Relaxed structures from a DFT study of Mo(CO)6 adsorbed on a free monolayer of MoS2

They can include metastable forms and reference structures, such as a clean host or a free molecule. Learned potentials proposed many of the starting structures, and made any amorphous part.

A slab (C6Mo17O6S32), relaxed in r2SCAN+rVV10 with the first atom held:
61
Lattice="12.6927 0 0 -6.3464 10.9922 0 0 0 24" pbc="T T F"
S 1.587 0.916 5
S 4.758 0.916 5.004
S 7.93 0.915 5.002
S 11.104 0.915 5
S -0.001 3.666 5
S 3.173 3.663 5
S 6.345 3.663 5.001
S 9.519 3.666 5
S -1.587 6.412 5.003
S 1.585 6.415 5.002
S 4.758 6.413 5.001
S 7.933 6.413 5.001
S -3.172 9.159 5.002
S -0.001 9.161 5.004
S 3.172 9.161 5.003
S 6.344 9.16 5
Mo -0.001 1.832 6.552
Mo 3.171 1.833 6.559
Mo 6.344 1.832 6.558
Mo 9.517 1.833 6.554
Mo -1.588 4.58 6.558
Mo 1.587 4.581 6.554
Mo 4.759 4.581 6.555
Mo 7.931 4.58 6.555
Mo -3.174 7.328 6.558
Mo -0.001 7.328 6.559
Mo 3.172 7.329 6.558
Mo 6.345 7.328 6.555
Mo -4.761 10.075 6.554
Mo -1.588 10.077 6.559
Mo 1.586 10.077 6.559
Mo 4.759 10.077 6.558
S 1.581 0.913 8.109
S 4.757 0.917 8.115
S 7.932 0.918 8.113
S 11.104 0.922 8.109
S 0.004 3.662 8.109
S 3.173 3.667 8.111
S 6.345 3.665 8.112
S 9.516 3.664 8.11
S -1.588 6.411 8.115
S 1.586 6.411 8.113
S 4.76 6.412 8.112
S 7.931 6.412 8.112
S -3.176 9.16 8.113
S -0.001 9.161 8.115
S 3.173 9.161 8.115
S 6.347 9.159 8.11
O 2.675 2.081 11.104
O -1.563 4.025 11.106
O 5.209 10.381 11.105
C 11.97 0.277 11.692
C 1.699 1.989 11.689
C -0.995 3.225 11.691
Mo -0.004 1.831 12.832
C 0.963 0.469 14.026
C 11.026 1.679 14.026
C 0.695 3.353 14.019
O 10.104 1.597 14.694
O 1.08 4.198 14.682
O -4.847 10.709 14.696

A slab (C6Mo17O6S32), relaxed in r2SCAN+rVV10 with the first atom held:
61
Lattice="12.6927 0 0 -6.3464 10.9922 0 0 0 24" pbc="T T F"
S 1.587 0.916 5
S 4.759 0.919 5.001
S 7.932 0.918 5.002
S 11.104 0.919 5
S -0.001 3.666 4.998
S 3.172 3.665 5.002
S 6.345 3.666 5.003
S 9.516 3.666 5
S -1.589 6.415 4.999
S 1.585 6.413 4.999
S 4.759 6.412 5.001
S 7.93 6.414 5.002
S -3.175 9.161 4.999
S -0.001 9.162 4.999
S 3.171 9.162 4.999
S 6.344 9.161 5
Mo 0 1.834 6.554
Mo 3.172 1.833 6.557
Mo 6.346 1.834 6.558
Mo 9.518 1.835 6.557
Mo -1.589 4.582 6.553
Mo 1.585 4.582 6.555
Mo 4.758 4.581 6.558
Mo 7.931 4.582 6.558
Mo -3.175 7.33 6.556
Mo -0.002 7.33 6.555
Mo 3.171 7.329 6.554
Mo 6.344 7.33 6.557
Mo -4.761 10.076 6.555
Mo -1.587 10.078 6.554
Mo 1.585 10.078 6.556
Mo 4.757 10.079 6.554
S 1.585 0.913 8.11
S 4.759 0.916 8.112
S 7.933 0.917 8.113
S 11.109 0.921 8.109
S -0.004 3.668 8.107
S 3.17 3.665 8.113
S 6.345 3.666 8.114
S 9.519 3.667 8.112
S -1.588 6.413 8.11
S 1.585 6.414 8.11
S 4.757 6.414 8.112
S 7.931 6.415 8.113
S -3.172 9.162 8.109
S -0.002 9.162 8.111
S 3.171 9.159 8.108
S 6.34 9.164 8.11
O 1.045 2.53 11.095
O -4.755 8.91 11.113
O 3.652 10.73 11.098
C 0.649 1.636 11.684
C -5.344 9.694 11.697
C 4.623 10.85 11.686
Mo -0.029 0.071 12.832
C 1.626 0.283 14.028
C 11.652 1.412 14.013
C 5.661 9.53 14.03
O 2.543 0.402 14.697
O 11.092 2.155 14.674
O 5.298 8.681 14.7

A slab (C6Mo17O6S32), relaxed in r2SCAN+rVV10 with the first atom held:
61
Lattice="12.6927 0 0 -6.3464 10.9922 0 0 0 24" pbc="T T F"
S 1.587 0.916 5
S 4.758 0.918 4.996
S 7.932 0.917 4.995
S 11.107 0.918 4.995
S -0.002 3.662 4.996
S 3.174 3.662 4.996
S 6.347 3.664 4.997
S 9.519 3.664 4.997
S -1.588 6.411 4.996
S 1.586 6.412 4.993
S 4.761 6.411 4.995
S 7.933 6.411 4.997
S -3.176 9.16 4.996
S 0 9.159 4.993
S 3.172 9.159 4.992
S 6.349 9.16 4.995
Mo 1.586 4.58 6.547
Mo 0 7.328 6.549
Mo 3.173 7.328 6.548
Mo -1.587 10.075 6.548
Mo 1.586 10.076 6.548
Mo 4.759 10.075 6.546
Mo 0 1.832 6.554
Mo 3.173 1.832 6.555
Mo 6.346 1.832 6.551
Mo 9.519 1.832 6.551
Mo -1.587 4.58 6.552
Mo 4.76 4.58 6.551
Mo 7.933 4.58 6.553
Mo -3.174 7.328 6.552
Mo 6.346 7.328 6.551
Mo -4.76 10.076 6.554
S 1.586 0.915 8.114
S 4.762 0.912 8.105
S 7.933 0.915 8.106
S 11.104 0.911 8.104
S 0.002 3.667 8.105
S 3.171 3.668 8.105
S 6.345 3.663 8.108
S 9.52 3.663 8.108
S -1.586 6.412 8.106
S 1.586 6.412 8.104
S 4.759 6.412 8.106
S 7.932 6.413 8.108
S -3.17 9.16 8.105
S 0 9.16 8.104
S 3.173 9.16 8.103
S 6.341 9.16 8.104
O -0.789 2.241 11.104
O 3.837 2.224 11.1
O -4.814 9.211 11.102
C 0.048 1.75 11.704
C 2.996 1.742 11.703
C -4.821 10.182 11.703
Mo 1.521 0.893 12.856
C 0.073 0.058 14.048
C 2.967 0.055 14.048
C 1.521 2.564 14.048
O 1.521 3.49 14.715
O -2.578 10.582 14.715
O 5.618 10.588 14.717

A slab (C6Mo17O6S32), relaxed in r2SCAN+rVV10 with the first atom held:
61
Lattice="12.6927 0 0 -6.3464 10.9922 0 0 0 24" pbc="T T F"
S 1.587 0.916 5
S 4.76 0.914 4.999
S 7.934 0.913 4.998
S 11.108 0.914 4.999
S 0.002 3.663 4.999
S 3.173 3.663 4.998
S 6.348 3.663 4.995
S 9.521 3.662 4.996
S -1.583 6.412 4.998
S 1.587 6.411 5.002
S 4.758 6.412 4.997
S 7.934 6.411 4.995
S -3.171 9.16 4.998
S 0.001 9.159 5.002
S 3.174 9.159 5.002
S 6.347 9.16 4.997
Mo 0 1.831 6.555
Mo 3.175 1.832 6.554
Mo 6.348 1.831 6.552
Mo 9.52 1.831 6.553
Mo -1.586 4.579 6.552
Mo 1.588 4.579 6.556
Mo 4.761 4.579 6.551
Mo 7.934 4.579 6.551
Mo -3.172 7.326 6.551
Mo 0.001 7.327 6.557
Mo 3.174 7.327 6.556
Mo 6.348 7.326 6.55
Mo -4.759 10.075 6.553
Mo -1.586 10.075 6.556
Mo 1.588 10.075 6.557
Mo 4.761 10.075 6.556
S 1.588 0.914 8.113
S 4.762 0.918 8.108
S 7.934 0.917 8.11
S 11.105 0.917 8.109
S -0.002 3.664 8.109
S 3.179 3.664 8.107
S 6.348 3.664 8.107
S 9.52 3.663 8.107
S -1.588 6.41 8.109
S 1.588 6.41 8.113
S 4.763 6.41 8.108
S 7.934 6.411 8.106
S -3.175 9.155 8.107
S 0 9.16 8.113
S 3.175 9.159 8.113
S 6.35 9.155 8.106
O 1.623 3.503 11.105
O -2.383 10.502 11.096
O 5.659 10.518 11.105
C 1.634 2.535 11.71
C -6.185 10.987 11.708
C -3.226 10.98 11.7
Mo 1.646 0.83 12.859
C 3.099 1.661 14.048
C -4.696 10.141 14.038
C 0.206 1.658 14.066
O -0.592 2.116 14.741
O 3.905 2.121 14.712
O -4.693 9.21 14.698
